Relaxed crystal structures

Cr12O19 (R-3), relaxed in r2SCAN+U:
{"group": "R-3", "cell": {"a": 4.954, "c": 48.395}, "sites": [["Cr", "6c", 0, 0, 0.6707], ["Cr", "6c", 0, 0, 0.3844], ["Cr", "6c", 0, 0, 0.043], ["Cr", "6c", 0, 0, 0.0969], ["Cr", "6c", 0, 0, 0.7588], ["Cr", "6c", 0, 0, 0.464], ["O", "18f", 0.6392, 0.6681, 0.0235], ["O", "18f", 0.6946, 0.0074, 0.0704], ["O", "18f", 0.9952, 0.3409, 0.1165], ["O", "3b", 0, 0, 0.5]]}

Cr16O25 (P-3), relaxed in r2SCAN+U:
{"group": "P-3", "cell": {"a": 4.958, "c": 20.654}, "sites": [["Cr", "2d", "1/3", "2/3", 0.0093], ["Cr", "2d", "1/3", "2/3", 0.8804], ["Cr", "2c", 0, 0, 0.1008], ["Cr", "2c", 0, 0, 0.2298], ["Cr", "2d", "1/3", "2/3", 0.2108], ["Cr", "2d", "1/3", "2/3", 0.3367], ["Cr", "2d", "1/3", "2/3", 0.6737], ["Cr", "2c", 0, 0, 0.4157], ["O", "6g", 0.3611, 0.3334, 0.0551], ["O", "6g", 0.3046, -0.0013, 0.1651], ["O", "6g", 0.0204, 0.6592, 0.2751], ["O", "6g", 0.9889, 0.3269, 0.3832], ["O", "1b", 0, 0, 0.5]]}

Cr9O14 (R32), relaxed in r2SCAN+U:
{"group": "R32", "cell": {"a": 4.958, "c": 68.832}, "sites": [["Cr", "6c", 0, 0, 0.0193], ["Cr", "6c", 0, 0, 0.6804], ["Cr", "6c", 0, 0, 0.7191], ["Cr", "6c", 0, 0, 0.3801], ["Cr", "6c", 0, 0, 0.4188], ["Cr", "6c", 0, 0, 0.0798], ["Cr", "6c", 0, 0, 0.1177], ["Cr", "6c", 0, 0, 0.781], ["Cr", "6c", 0, 0, 0.4747], ["O", "9d", 0.6941, 0, 0], ["O", "18f", 0.9723, 0.3332, 0.0331], ["O", "18f", 0.0287, 0.668, 0.0661], ["O", "18f", 0.3128, 0.0074, 0.0991], ["O", "18f", 0.3457, 0.3409, 0.1314], ["O", "3b", 0, 0, 0.5]]}
